Relaxed structures from a DFT study of La on In's site in In3AlAs4 (P-43m)

They can include metastable forms and reference structures, such as a clean host or a free molecule. Learned potentials proposed many of the starting structures, and made any amorphous part.

A periodic cell (Al6As24In17La), relaxed in r2SCAN+rVV10:
48
Lattice="-5.9727 -5.9727 5.9727 -5.9727 5.9727 5.9727 -5.9727 0 -11.9455" pbc="T T T"
As -7.492 1.248 -7.266
In -8.941 -3.02 -5.992
In -8.984 2.95 -5.95
Al -5.995 -0.085 -5.893
As -10.452 -4.693 -4.659
As -7.427 -1.494 -4.475
As -10.537 1.42 -4.523
As -4.545 1.405 -4.534
La -11.958 -2.913 -2.953
In -2.986 -0.019 -2.989
In -8.914 0.051 -2.97
In -11.946 2.996 -2.982
In -5.981 -2.977 -2.897
As -4.533 -1.416 -1.398
As -13.356 1.419 -1.444
As -7.359 1.465 -1.42
As -10.521 4.533 -1.411
As -10.37 -1.245 -1.231
Al -5.959 0.01 0.01
In -8.963 2.974 -0.002
In -8.926 -2.988 0.066
Al -11.925 0.081 0.083
As -13.358 -1.451 1.407
As -4.504 1.42 1.418
As -7.409 4.555 1.399
As -7.376 -1.412 1.461
As -10.518 1.499 1.503
In -5.955 3.003 2.899
In -11.927 -2.979 2.967
In -5.98 -2.988 3.001
In -14.917 -0.057 2.976
In -3.005 -0.068 2.986
In -8.953 0.016 2.986
As -7.397 -4.571 4.528
As -10.532 -1.407 4.511
As -7.39 1.501 4.467
As -4.51 4.49 4.478
As -4.561 -1.454 4.562
As -13.409 1.417 4.553
In -8.985 -2.991 5.9
Al -5.987 0.079 5.89
Al -5.948 5.898 5.898
Al -11.958 0.006 5.962
In -8.949 2.975 5.968
As -7.522 -1.266 7.203
As -10.547 1.458 7.386
As -7.391 4.529 7.382
In -8.986 0.043 8.931

A periodic cell (Al6As24In17La, charge +2), relaxed in r2SCAN+rVV10:
48
Lattice="-5.9727 -5.9727 5.9727 -5.9727 5.9727 5.9727 -5.9727 0 -11.9455" pbc="T T T"
As -7.355 1.447 -7.453
In -8.974 -2.965 -6.1
Al -6.085 -0.009 -5.955
In -8.968 2.95 -6.026
As -10.383 -4.852 -4.866
As -10.543 1.427 -4.57
As -13.284 -1.487 -4.528
As -7.493 -1.476 -4.513
As -4.63 1.403 -4.521
In -3.034 -0.01 -2.992
In -8.909 0.134 -2.998
In -11.945 3.012 -3.027
La -11.285 -2.952 -2.921
In -6.012 -2.95 -2.928
As -13.385 1.418 -1.494
As -4.563 -1.421 -1.411
As -7.388 1.502 -1.384
As -10.592 4.537 -1.393
As -10.267 -1.041 -1.012
Al -5.983 0.005 -0.001
In -9.003 3.012 0.021
In -8.934 -3.043 0.154
Al -12.079 0.148 0.152
As -13.399 -1.478 1.433
As -4.528 1.413 1.397
As -7.439 4.555 1.437
As -7.388 -1.395 1.485
As -10.522 1.491 1.51
In -5.995 2.939 2.917
In -5.953 -3.025 2.974
In -11.91 -2.948 3.029
In -14.959 -0.102 3.016
In -8.982 0.006 3.029
In -2.967 0.023 2.966
As -4.531 4.469 4.443
As -7.439 -4.54 4.497
As -4.573 -1.39 4.496
As -13.452 1.439 4.533
As -7.421 1.453 4.53
As -10.512 -1.412 4.594
Al -6.085 5.827 5.796
In -8.927 -2.983 5.993
Al -11.996 -0.006 5.975
Al -6.029 0.004 5.95
In -8.999 2.963 5.965
As -10.527 1.397 7.382
As -7.439 4.516 7.374
In -8.945 -0.056 8.891

A periodic cell (Al6As24In17La, charge -2), relaxed in r2SCAN+rVV10:
48
Lattice="-5.9727 -5.9727 5.9727 -5.9727 5.9727 5.9727 -5.9727 0 -11.9455" pbc="T T T"
As -7.404 1.208 -7.329
In -8.974 2.84 -5.991
In -9.12 -3.098 -5.911
Al -6.043 -0.161 -5.82
As -4.585 1.284 -4.454
As -10.582 1.415 -4.524
As -10.727 -4.457 -4.368
As -7.511 -1.573 -4.446
In -2.931 -0.048 -2.967
In -8.918 0.086 -2.974
In -11.945 3.025 -2.941
In -6.005 -2.916 -2.785
La -12.01 -2.399 -2.32
As -7.291 1.52 -1.472
As -16.395 -1.417 -1.428
As -13.428 1.458 -1.435
As -10.482 4.566 -1.415
As -4.508 -1.371 -1.321
In -9.645 -3.672 -0.762
As -9.997 -0.885 -0.836
Al -17.848 0.039 0.018
In -8.949 2.943 -0.024
Al -6.026 0.003 0.082
Al -11.899 0.253 0.089
As -7.582 -1.593 1.158
As -13.323 -1.453 1.286
As -4.502 1.438 1.434
As -7.366 4.525 1.396
As -10.523 1.603 1.598
In -14.93 0 2.844
In -8.837 -0.032 2.831
In -11.86 -2.912 2.926
In -6.061 -2.857 2.857
In -2.98 -0.072 2.963
In -5.901 3.047 2.968
As -7.374 1.476 4.444
As -7.305 -4.562 4.476
As -4.565 -1.467 4.515
As -10.399 -1.408 4.474
As -13.293 1.274 4.536
In -8.928 -3.055 5.874
Al -5.993 0.032 5.865
Al -11.856 -0.065 5.954
In -8.944 2.934 5.959
As -7.374 -1.434 7.223
As -10.53 1.438 7.408
As -7.368 4.522 7.354
In -8.914 -0.021 8.836

A periodic cell (Al6As24In17La, charge -4), relaxed in r2SCAN+rVV10:
48
Lattice="-5.9727 -5.9727 5.9727 -5.9727 5.9727 5.9727 -5.9727 0 -11.9455" pbc="T T T"
As -7.37 1.241 -7.36
As -10.486 -1.464 -7.341
In -8.915 2.869 -5.969
Al -11.822 -5.913 -5.906
In -8.961 -3.155 -5.909
Al -5.961 -0.088 -5.851
As -10.537 1.478 -4.552
As -7.373 -1.542 -4.504
As -13.311 4.543 -4.542
As -10.693 -4.386 -4.356
As -4.564 1.374 -4.444
In -9.67 -0.802 -3.442
In -2.941 -0.015 -2.977
In -11.885 3.017 -2.921
In -5.989 2.961 -2.874
In -5.986 -2.865 -2.753
La -12.102 -2.221 -2.184
As -7.502 1.281 -1.591
As -13.318 1.348 -1.454
As -16.361 -1.387 -1.428
As -10.423 4.568 -1.4
As -4.504 -1.303 -1.281
In -9.678 -3.527 -0.751
As -9.819 -0.772 -0.713
In -8.85 2.899 -0.062
Al -6.07 0.108 0.066
Al -11.784 0.192 0.185
As -7.504 -1.566 1.223
As -13.269 -1.453 1.352
As -4.49 1.467 1.437
As -7.349 4.559 1.396
As -10.481 1.669 1.634
In -14.937 0.014 2.835
In -8.853 -0.024 2.835
In -6.024 -2.819 2.951
In -2.996 -0.059 2.992
In -5.88 3.079 2.976
As -7.379 1.505 4.432
As -7.297 -4.564 4.514
As -10.432 -1.38 4.489
As -13.334 1.343 4.548
In -8.916 -3.001 5.888
Al -5.975 0.111 5.893
Al -11.864 0.005 5.954
In -8.91 2.995 5.961
As -7.347 -1.409 7.228
As -10.523 1.506 7.409
In -8.918 -0.002 8.793

A periodic cell (Al6As24In17La, charge -3, atomic moments summing to 0.5 μB), relaxed in r2SCAN+rVV10:
48
Lattice="-5.9727 -5.9727 5.9727 -5.9727 5.9727 5.9727 -5.9727 0 -11.9455" pbc="T T T"
In -8.954 -0.031 -8.956
As -10.509 -1.448 -7.383
As -7.348 1.303 -7.392
In -8.941 2.88 -6.017
Al -11.859 -5.915 -5.93
In -9.056 -3.103 -5.897
Al -6.015 -0.102 -5.869
As -10.564 1.473 -4.563
As -13.341 4.55 -4.566
As -7.424 -1.558 -4.5
As -10.707 -4.417 -4.359
As -4.584 1.308 -4.444
In -9.205 -0.242 -3.071
In -2.932 -0.043 -2.977
In -11.921 3.037 -2.946
In -5.981 -2.878 -2.777
La -11.864 -2.254 -2.294
As -7.443 1.369 -1.573
As -16.397 -1.386 -1.434
As -13.381 1.433 -1.44
As -10.46 4.573 -1.414
As -4.503 -1.334 -1.296
In -9.593 -3.617 -0.703
As -9.903 -0.849 -0.586
In -8.923 2.91 -0.057
Al -6.065 0.045 0.062
Al -11.899 0.239 0.165
As -7.528 -1.591 1.21
As -13.336 -1.44 1.331
As -4.518 1.452 1.428
As -7.364 4.525 1.379
As -10.504 1.633 1.621
In -8.854 -0.04 2.843
In -6.012 -2.852 2.906
In -14.938 0.024 2.858
In -11.94 -2.972 2.986
In -5.902 3.059 2.976
As -7.383 1.481 4.449
As -7.301 -4.564 4.489
As -10.424 -1.433 4.474
As -13.27 1.295 4.536
In -8.919 -3.039 5.886
Al -5.994 0.06 5.895
Al -11.84 -0.051 5.954
In -8.929 2.963 5.966
As -7.36 -1.44 7.242
As -10.51 1.452 7.411
In -8.897 -0.019 8.832

A periodic cell (Al6As24In17La, charge -1, atomic moments summing to 0.4 μB), relaxed in r2SCAN+rVV10:
48
Lattice="-5.9727 -5.9727 5.9727 -5.9727 5.9727 5.9727 -5.9727 0 -11.9455" pbc="T T T"
As -7.469 1.224 -7.33
In -8.988 2.889 -5.989
In -9.085 -3.055 -5.945
Al -6.034 -0.124 -5.9
As -10.598 1.422 -4.554
As -10.673 -4.508 -4.457
As -7.467 -1.545 -4.483
As -4.593 1.357 -4.529
In -8.904 0.101 -3.057
In -2.972 -0.025 -3.013
In -11.967 3 -2.955
In -5.983 -2.933 -2.84
La -11.802 -2.609 -2.42
As -7.325 1.502 -1.486
As -16.437 -1.433 -1.447
As -4.516 -1.382 -1.367
As -13.449 1.452 -1.444
As -10.508 4.536 -1.423
As -10.076 -0.831 -0.937
In -9.1 -3.215 -0.242
Al -17.888 -0.01 -0.005
Al -6.018 -0.001 0.015
In -8.956 2.941 -0.028
Al -11.993 0.213 0.098
As -7.479 -1.568 1.292
As -13.371 -1.446 1.349
As -4.544 1.424 1.42
As -7.39 4.529 1.387
As -10.541 1.565 1.548
In -6.009 -2.97 2.927
In -11.885 -2.915 2.947
In -3.011 -0.074 2.94
In -14.98 -0.004 2.899
In -8.915 -0.033 2.865
In -5.94 3.027 2.96
As -7.399 1.448 4.441
As -7.363 -4.587 4.498
As -4.586 -1.456 4.514
As -10.424 -1.429 4.504
As -13.307 1.283 4.495
In -8.933 -3.049 5.917
Al -6.028 0.011 5.886
In -8.955 2.934 5.94
Al -11.882 -0.058 5.951
As -7.362 -1.467 7.292
As -10.515 1.413 7.393
As -7.396 4.507 7.358
In -8.92 -0.05 8.86

A periodic cell (Al6As24In17La, charge +1, atomic moments summing to 0.6 μB), relaxed in r2SCAN+rVV10:
48
Lattice="-5.9727 -5.9727 5.9727 -5.9727 5.9727 5.9727 -5.9727 0 -11.9455" pbc="T T T"
As -7.428 1.334 -7.388
In -8.995 -3.044 -6.018
Al -6.034 -0.064 -5.951
In -8.985 2.928 -6
As -10.553 -4.67 -4.662
As -7.45 -1.51 -4.526
As -10.557 1.41 -4.549
As -4.602 1.396 -4.536
In -3.008 -0.024 -3.006
In -8.869 0.103 -3.039
In -11.958 2.993 -2.993
In -5.994 -2.951 -2.899
La -11.651 -2.782 -2.795
As -13.387 1.402 -1.472
As -4.539 -1.416 -1.402
As -7.36 1.488 -1.418
As -10.543 4.527 -1.421
As -10.154 -1.024 -1
Al -5.97 0.005 -0.001
In -8.977 2.989 -0.004
In -8.891 -3.074 0.12
Al -12.013 0.135 0.132
As -13.398 -1.46 1.402
As -4.534 1.418 1.411
As -7.42 4.544 1.408
As -7.371 -1.413 1.473
As -10.52 1.511 1.513
In -14.982 -0.047 2.949
In -5.971 2.984 2.921
In -5.956 -3.013 2.993
In -11.921 -2.941 2.978
In -8.962 0.01 2.996
In -2.994 -0.039 2.951
As -7.415 -4.573 4.499
As -10.512 -1.416 4.543
As -4.549 -1.435 4.528
As -13.421 1.398 4.515
As -7.402 1.468 4.493
As -4.528 4.489 4.482
In -8.965 -3.022 5.928
Al -6.01 0.019 5.904
Al -6.006 5.879 5.874
Al -11.972 -0.01 5.958
In -8.969 2.956 5.962
As -7.425 -1.411 7.293
As -10.538 1.418 7.376
As -7.413 4.508 7.371
In -8.975 -0.029 8.896

A periodic cell (Al6As24In17La, charge +1, atomic moments summing to 0.6 μB), relaxed in r2SCAN+rVV10:
48
Lattice="-5.9727 -5.9727 5.9727 -5.9727 5.9727 5.9727 -5.9727 0 -11.9455" pbc="T T T"
In -8.9 -0.013 -8.951
As -10.45 -1.442 -7.388
As -7.312 1.413 -7.429
As -10.492 4.499 -7.392
In -8.965 -3.093 -5.958
Al -5.984 -0.041 -5.96
In -8.945 2.88 -5.984
Al -11.923 5.948 -5.972
As -13.359 4.517 -4.555
As -10.618 -4.519 -4.501
As -7.415 -1.485 -4.547
As -10.53 1.368 -4.512
As -4.574 1.39 -4.507
La -11.985 -2.393 -2.959
In -8.87 0.014 -2.972
In -2.985 -0.034 -2.986
In -11.941 2.981 -2.984
In -5.973 -2.936 -2.92
As -13.351 1.361 -1.462
As -4.523 -1.418 -1.387
As -7.355 1.455 -1.412
As -10.519 4.52 -1.42
As -10.215 -1.22 -1.053
Al -5.961 -0.005 0.026
In -8.963 2.967 -0.011
In -8.858 -3.113 0.13
Al -11.954 0.063 0.125
As -13.439 -1.432 1.415
As -7.416 4.556 1.389
As -7.368 -1.425 1.478
As -4.53 1.407 1.459
As -10.514 1.499 1.499
In -11.972 -2.956 2.945
In -5.956 3.045 2.918
In -5.948 -2.955 3.021
In -14.999 0.006 2.971
In -8.955 0.008 2.982
As -7.364 -4.585 4.505
As -10.549 -1.424 4.484
As -13.379 1.404 4.51
As -7.391 1.497 4.468
In -9.055 -3.111 5.828
Al -5.942 0.069 5.844
Al -11.954 -0.008 5.941
In -8.94 2.968 5.976
As -7.708 -1.198 7.002
As -10.565 1.466 7.372
In -9.054 0.033 8.936

A periodic cell (Al6As24In17La, charge +1, atomic moments summing to 0.6 μB), relaxed in r2SCAN+rVV10:
48
Lattice="-5.9727 -5.9727 5.9727 -5.9727 5.9727 5.9727 -5.9727 0 -11.9455" pbc="T T T"
As -7.405 1.371 -7.412
In -8.96 -3 -6.068
Al -6.048 -0.044 -5.953
In -8.966 2.953 -6.018
As -10.429 -4.787 -4.8
As -10.536 1.427 -4.574
As -7.462 -1.489 -4.518
As -4.594 1.4 -4.547
In -3.007 -0.02 -3.014
In -8.896 0.115 -3.026
In -11.942 2.999 -3.021
In -5.994 -2.951 -2.918
La -11.465 -2.932 -2.888
As -13.371 1.415 -1.489
As -4.542 -1.417 -1.416
As -7.37 1.485 -1.416
As -10.556 4.534 -1.419
As -10.24 -1.054 -1.057
Al -5.971 0.001 -0.013
In -8.984 2.992 -0.003
In -8.909 -3.035 0.111
Al -12.021 0.139 0.13
As -13.373 -1.472 1.411
As -4.523 1.413 1.387
As -7.419 4.541 1.406
As -7.37 -1.413 1.465
As -10.522 1.506 1.51
In -2.983 -0.018 2.948
In -5.974 2.95 2.902
In -11.903 -2.96 2.995
In -5.947 -3.018 2.977
In -14.945 -0.083 2.969
In -8.965 0.004 2.991
As -4.527 4.468 4.441
As -7.419 -4.561 4.49
As -4.554 -1.419 4.511
As -13.429 1.419 4.52
As -7.405 1.455 4.497
As -10.502 -1.415 4.555
Al -6.026 5.843 5.818
Al -6.008 0.016 5.919
In -8.932 -2.995 5.954
Al -11.974 -0.008 5.958
In -8.973 2.959 5.952
As -7.358 -1.439 7.357
As -10.523 1.409 7.371
As -7.416 4.513 7.362
In -8.952 -0.036 8.896

A periodic cell (Al6As24In17La), relaxed in r2SCAN+rVV10:
48
Lattice="-5.9727 -5.9727 5.9727 -5.9727 5.9727 5.9727 -5.9727 0 -11.9455" pbc="T T T"
As -10.502 -1.484 -7.401
As -7.498 1.131 -7.275
In -9.027 -3.084 -5.91
Al -5.97 -0.143 -5.892
In -9.002 2.862 -5.943
As -13.335 4.497 -4.577
As -7.408 -1.55 -4.492
As -10.568 1.383 -4.498
As -4.567 1.407 -4.546
As -10.709 -4.439 -4.409
In -8.859 0.037 -3.016
In -2.99 -0.029 -3.022
In -5.968 -2.979 -2.872
In -11.971 2.975 -2.934
La -12.319 -2.566 -2.565
As -7.319 1.465 -1.458
As -16.401 -1.419 -1.439
As -4.509 -1.413 -1.396
As -13.393 1.371 -1.422
As -10.487 4.509 -1.426
As -10.231 -1.204 -1.185
Al -17.87 0.013 0.023
Al -5.943 0.015 0.009
In -8.923 2.95 -0.026
In -8.887 -3.057 0.054
Al -11.868 0.093 0.09
As -13.4 -1.421 1.355
As -7.345 -1.449 1.437
As -4.512 1.444 1.436
As -7.391 4.552 1.38
As -10.486 1.521 1.514
In -11.945 -2.926 2.931
In -3.009 -0.112 2.932
In -15.019 0.018 2.91
In -8.91 0.002 2.944
In -5.923 3.075 2.941
In -5.962 -3.006 3.002
As -7.355 1.498 4.43
As -7.38 -4.609 4.5
As -10.503 -1.408 4.473
As -13.399 1.366 4.512
In -8.997 -3.048 5.84
Al -5.957 0.066 5.837
Al -11.94 -0.017 5.925
In -8.915 2.957 5.933
As -7.494 -1.325 7.084
As -10.542 1.459 7.341
In -8.971 0.025 8.824

A periodic cell (Al6As24In17La), relaxed in r2SCAN+rVV10:
48
Lattice="-5.9727 -5.9727 5.9727 -5.9727 5.9727 5.9727 -5.9727 0 -11.9455" pbc="T T T"
As -7.517 1.244 -7.278
In -8.94 -3.012 -6.01
In -8.989 2.956 -5.973
Al -6.014 -0.066 -5.909
As -10.413 -4.725 -4.695
As -7.426 -1.494 -4.487
As -10.541 1.424 -4.537
As -4.553 1.396 -4.54
La -11.949 -2.975 -3.002
In -8.938 0.03 -2.98
In -2.996 -0.033 -2.992
In -11.941 2.987 -2.993
In -5.964 2.973 -3.011
In -5.991 -2.989 -2.91
As -13.361 1.422 -1.463
As -4.549 -1.424 -1.403
As -7.384 1.455 -1.432
As -10.536 4.542 -1.419
As -10.428 -1.277 -1.272
Al -5.986 0 -0.002
In -8.976 2.978 -0.009
In -8.954 -2.984 0.052
Al -11.947 0.077 0.072
As -13.36 -1.472 1.4
As -4.518 1.402 1.401
As -7.414 4.546 1.396
As -7.402 -1.415 1.454
As -10.529 1.491 1.491
In -5.965 2.977 2.888
In -6.007 -2.991 2.989
In -14.907 -0.074 2.977
In -3.024 -0.086 2.981
In -8.976 0.006 2.988
As -7.412 -4.575 4.525
As -10.558 -1.415 4.511
As -7.399 1.488 4.466
As -4.535 4.483 4.458
As -4.591 -1.462 4.559
As -13.42 1.415 4.554
In -9.001 -2.994 5.894
Al -6.008 0.067 5.909
Al -5.951 5.896 5.892
Al -11.97 0.013 5.967
In -8.957 2.972 5.961
As -7.535 -1.285 7.208
As -10.553 1.459 7.393
As -7.393 4.528 7.38
In -8.987 0.028 8.928

A periodic cell (Al12As48In35La), relaxed in r2SCAN+rVV10:
96
Lattice="5.9727 11.9455 5.9727 5.9727 5.9727 -11.9455 -5.9727 11.9455 -5.9727" pbc="T T T"
As 1.426 16.493 -13.379
As 4.534 19.343 -13.375
In 2.988 14.925 -11.955
Al -0.018 17.838 -11.882
Al 5.962 17.907 -11.946
In 3.01 20.912 -11.911
As 4.439 10.652 -10.66
As 1.409 13.387 -10.542
As -1.445 16.438 -10.466
As 4.532 16.486 -10.515
As 1.417 19.339 -10.527
As 7.385 19.34 -10.525
As 4.557 22.472 -10.498
La 5.989 8.933 -8.96
In 2.961 11.986 -8.976
In 0.012 14.911 -8.95
In 5.967 14.922 -8.962
In 2.983 17.92 -8.957
In 5.965 20.891 -8.962
In 2.982 23.899 -8.957
In 5.972 26.872 -8.963
As 1.448 10.506 -7.418
As -1.393 13.346 -7.421
As 4.551 13.365 -7.392
As 1.431 16.481 -7.408
As 7.401 16.483 -7.412
As 4.552 19.334 -7.397
As 1.429 22.457 -7.41
As 7.38 22.467 -7.434
As 4.55 25.314 -7.399
As 7.505 10.673 -7.26
As 4.432 7.239 -7.246
Al 0.019 11.927 -5.982
In -2.951 14.91 -6.026
In 2.988 14.928 -5.974
In 8.956 14.924 -5.976
Al -0.009 17.89 -5.983
Al 5.977 17.901 -5.97
In 2.987 20.894 -5.983
In 8.931 20.906 -6.022
Al 5.97 23.874 -5.977
In 2.986 26.863 -5.972
In 2.957 8.94 -5.934
Al 5.989 12 -5.903
As -4.43 13.21 -4.719
As -1.403 10.494 -4.574
As 1.423 13.373 -4.552
As 10.517 16.488 -4.553
As 1.425 19.322 -4.579
As 7.406 19.343 -4.554
As 4.542 22.451 -4.55
As 1.405 7.389 -4.522
As 4.539 10.522 -4.544
As 7.393 13.432 -4.492
As -1.451 16.482 -4.543
As 4.537 16.489 -4.54
In 2.986 5.969 -2.983
In 0.006 8.974 -3.001
In 5.969 8.952 -2.989
In -2.95 11.9 -3.006
In 2.978 11.946 -2.984
In -0.008 14.924 -2.99
In 2.981 17.92 -2.991
In 8.922 17.872 -2.98
In 0.006 20.878 -3.034
In 5.975 20.893 -2.99
In 2.992 23.891 -3
In 5.94 14.944 -2.946
As -1.433 7.441 -1.476
As 1.444 22.407 -1.503
As 1.422 4.54 -1.434
As 4.546 7.395 -1.426
As 1.422 10.521 -1.432
As 4.532 13.358 -1.415
As 1.426 16.485 -1.44
As 7.376 16.473 -1.405
As 4.552 19.333 -1.431
As -1.399 19.367 -1.427
Al -0.021 6.016 -0.066
Al 0.02 23.805 -0.075
In 2.979 8.953 -0.008
Al 5.971 11.928 -0.001
In 2.975 14.922 0
Al 0.004 17.907 -0.004
Al 5.965 17.909 0.014
In 2.988 20.892 -0.016
As 1.413 7.395 1.41
As 4.532 10.511 1.419
As 7.392 13.365 1.419
As 4.531 16.48 1.43
As 1.423 19.348 1.414
In 3.01 6.019 2.992
In 2.98 11.942 2.977
In 5.968 14.92 2.983
In 2.982 17.922 2.978
As 4.55 13.355 4.543

A periodic cell (Al6As24In17La, charge +1, net moment 1 μB), relaxed in HSE06:
48
Lattice="-5.9727 -5.9727 5.9727 -5.9727 5.9727 5.9727 -5.9727 0 -11.9455" pbc="T T T"
As -7.421 1.346 -7.391
In -8.992 -3.04 -6.013
Al -6.032 -0.058 -5.954
In -8.984 2.932 -6.005
As -10.547 -4.66 -4.651
As -7.442 -1.509 -4.526
As -10.554 1.418 -4.548
As -4.598 1.397 -4.533
In -3.006 -0.022 -3.001
In -8.874 0.098 -3.049
In -11.96 2.994 -2.995
In -5.992 -2.958 -2.905
La -11.658 -2.801 -2.802
As -13.39 1.408 -1.475
As -4.539 -1.422 -1.405
As -7.375 1.479 -1.419
As -10.543 4.531 -1.429
As -10.172 -1.039 -1.02
Al -5.968 0.006 -0.003
In -8.981 2.993 -0.005
In -8.896 -3.079 0.109
Al -12.022 0.131 0.128
As -13.399 -1.466 1.407
As -4.527 1.419 1.411
As -7.422 4.543 1.409
As -7.387 -1.411 1.462
As -10.519 1.502 1.504
In -14.977 -0.044 2.95
In -5.969 2.983 2.92
In -5.966 -3.009 2.991
In -11.925 -2.949 2.98
In -8.963 0.012 3
In -2.992 -0.034 2.958
As -7.416 -4.568 4.507
As -10.511 -1.422 4.541
As -4.551 -1.441 4.528
As -13.417 1.396 4.515
As -7.398 1.47 4.494
As -4.529 4.491 4.48
In -8.957 -3.012 5.938
Al -6.007 0.017 5.911
Al -5.999 5.887 5.882
Al -11.967 -0.011 5.962
In -8.965 2.958 5.965
As -7.409 -1.415 7.313
As -10.537 1.425 7.383
As -7.413 4.516 7.377
In -8.973 -0.03 8.896

A periodic cell (Al6As24In17La), relaxed in HSE06:
48
Lattice="-5.9727 -5.9727 5.9727 -5.9727 5.9727 5.9727 -5.9727 0 -11.9455" pbc="T T T"
As -10.529 -1.459 -7.385
As -7.479 1.268 -7.284
In -8.943 -3.021 -5.985
In -8.982 2.95 -5.957
Al -5.996 -0.076 -5.902
As -10.462 -4.676 -4.642
As -7.425 -1.49 -4.477
As -10.532 1.421 -4.522
As -4.544 1.41 -4.537
La -11.958 -2.919 -2.957
In -8.92 0.042 -2.968
In -2.986 -0.016 -2.99
In -11.945 2.993 -2.983
In -5.983 -2.977 -2.901
As -4.53 -1.419 -1.403
As -13.36 1.422 -1.447
As -7.365 1.465 -1.425
As -10.52 4.536 -1.418
As -10.39 -1.266 -1.251
Al -5.96 0.009 0.008
In -8.966 2.975 -0.003
In -8.931 -2.987 0.058
Al -11.928 0.073 0.075
As -13.361 -1.456 1.408
As -4.503 1.421 1.417
As -7.41 4.551 1.402
As -7.381 -1.415 1.46
As -10.521 1.496 1.5
In -5.953 3.001 2.904
In -11.926 -2.978 2.968
In -5.982 -2.986 3.001
In -14.919 -0.051 2.974
In -3.002 -0.06 2.989
In -8.953 0.018 2.985
As -7.398 -4.566 4.53
As -10.527 -1.41 4.512
As -7.388 1.497 4.471
As -4.513 4.494 4.481
As -13.41 1.417 4.552
In -8.978 -2.988 5.909
Al -5.984 0.071 5.897
Al -5.948 5.906 5.908
Al -11.955 0.007 5.965
In -8.946 2.976 5.969
As -7.506 -1.282 7.224
As -10.542 1.46 7.393
As -7.392 4.532 7.39
In -8.983 0.036 8.931

A periodic cell (Al6As24In17La, charge +2), relaxed in HSE06:
48
Lattice="-5.9727 -5.9727 5.9727 -5.9727 5.9727 5.9727 -5.9727 0 -11.9455" pbc="T T T"
As -7.348 1.446 -7.459
In -8.971 -2.954 -6.087
Al -6.078 -0.004 -5.957
In -8.964 2.945 -6.033
As -10.381 -4.838 -4.852
As -10.547 1.432 -4.567
As -13.273 -1.493 -4.522
As -7.477 -1.477 -4.51
As -4.624 1.406 -4.515
In -3.03 -0.014 -2.987
In -8.913 0.126 -3.01
In -11.956 3.01 -3.023
La -11.309 -2.961 -2.921
In -6.007 -2.955 -2.927
As -13.397 1.413 -1.492
As -4.561 -1.425 -1.41
As -7.403 1.491 -1.384
As -10.594 4.536 -1.4
As -10.275 -1.05 -1.028
Al -5.979 0.006 -0.001
In -9.003 3.016 0.021
In -8.94 -3.051 0.136
Al -12.074 0.149 0.15
As -13.406 -1.476 1.427
As -4.524 1.417 1.401
As -7.436 4.554 1.437
As -7.406 -1.392 1.472
As -10.518 1.491 1.508
In -5.989 2.946 2.919
In -11.923 -2.955 3.027
In -5.967 -3.022 2.972
In -14.958 -0.093 3.023
In -8.985 0.008 3.033
In -2.968 0.023 2.97
As -4.525 4.472 4.447
As -7.441 -4.538 4.504
As -4.578 -1.397 4.496
As -13.442 1.435 4.534
As -7.415 1.457 4.524
As -10.516 -1.422 4.585
Al -6.077 5.834 5.804
In -8.925 -2.977 5.997
Al -11.986 -0.007 5.978
Al -6.03 0.004 5.952
In -8.991 2.966 5.964
As -10.525 1.408 7.387
As -7.438 4.522 7.379
In -8.944 -0.063 8.882

A periodic cell (Al6As24In17La, charge -2), relaxed in HSE06:
48
Lattice="-5.9727 -5.9727 5.9727 -5.9727 5.9727 5.9727 -5.9727 0 -11.9455" pbc="T T T"
As -7.4 1.214 -7.323
Al -11.876 -5.933 -5.957
In -8.968 2.852 -5.993
In -9.123 -3.084 -5.907
Al -6.04 -0.156 -5.818
As -10.574 1.424 -4.526
As -10.721 -4.46 -4.367
As -7.513 -1.569 -4.442
As -4.587 1.291 -4.447
In -2.933 -0.048 -2.967
In -8.918 0.09 -2.971
In -11.946 3.023 -2.939
In -5.999 -2.92 -2.798
La -11.992 -2.428 -2.339
As -7.296 1.515 -1.465
As -16.397 -1.418 -1.43
As -13.438 1.468 -1.428
As -10.485 4.567 -1.415
As -4.51 -1.373 -1.33
In -9.639 -3.682 -0.755
As -10.007 -0.901 -0.849
In -8.953 2.946 -0.026
Al -6.024 -0.001 0.085
Al -11.906 0.241 0.077
As -7.573 -1.597 1.166
As -13.331 -1.45 1.295
As -4.502 1.441 1.435
As -7.37 4.521 1.397
As -10.522 1.592 1.584
In -8.842 -0.037 2.826
In -11.869 -2.913 2.932
In -6.053 -2.863 2.86
In -14.932 0 2.854
In -2.977 -0.062 2.965
In -5.905 3.043 2.966
As -7.384 1.476 4.439
As -7.309 -4.559 4.474
As -4.567 -1.458 4.512
As -10.397 -1.414 4.474
As -13.287 1.278 4.53
In -8.924 -3.051 5.878
Al -5.994 0.042 5.866
Al -11.856 -0.068 5.952
In -8.944 2.941 5.957
As -7.373 -1.427 7.226
As -10.521 1.435 7.406
As -7.37 4.522 7.358
In -8.911 -0.019 8.847

A periodic cell (Al6As24In17La, charge -4), relaxed in HSE06:
48
Lattice="-5.9727 -5.9727 5.9727 -5.9727 5.9727 5.9727 -5.9727 0 -11.9455" pbc="T T T"
In -8.96 -0.05 -8.948
As -7.363 1.251 -7.359
As -10.484 -1.457 -7.345
In -8.914 2.876 -5.97
Al -11.824 -5.91 -5.907
In -8.971 -3.144 -5.9
Al -5.959 -0.085 -5.852
As -7.371 -1.545 -4.504
As -10.537 1.483 -4.549
As -13.313 4.542 -4.539
As -10.693 -4.387 -4.35
As -4.564 1.378 -4.442
In -9.667 -0.799 -3.451
In -2.941 -0.016 -2.979
In -11.893 3.012 -2.918
In -5.993 2.963 -2.877
In -5.976 -2.87 -2.764
La -12.077 -2.239 -2.206
As -7.494 1.28 -1.586
As -16.361 -1.388 -1.426
As -13.335 1.355 -1.446
As -10.43 4.563 -1.4
As -4.501 -1.307 -1.288
In -9.675 -3.53 -0.752
As -9.827 -0.778 -0.723
In -8.854 2.893 -0.068
Al -6.062 0.108 0.069
Al -11.795 0.18 0.175
As -7.494 -1.56 1.231
As -13.285 -1.45 1.362
As -4.488 1.471 1.447
As -7.354 4.551 1.395
As -10.481 1.658 1.62
In -14.945 0.017 2.849
In -8.857 -0.024 2.833
In -6.015 -2.823 2.951
In -5.886 3.079 2.977
As -7.384 1.503 4.43
As -7.303 -4.558 4.51
As -10.43 -1.388 4.488
As -13.329 1.349 4.543
In -8.915 -2.997 5.897
Al -5.973 0.113 5.897
Al -11.865 0.001 5.953
In -8.908 2.997 5.959
As -7.346 -1.403 7.233
As -10.517 1.503 7.405
In -8.918 -0.001 8.801
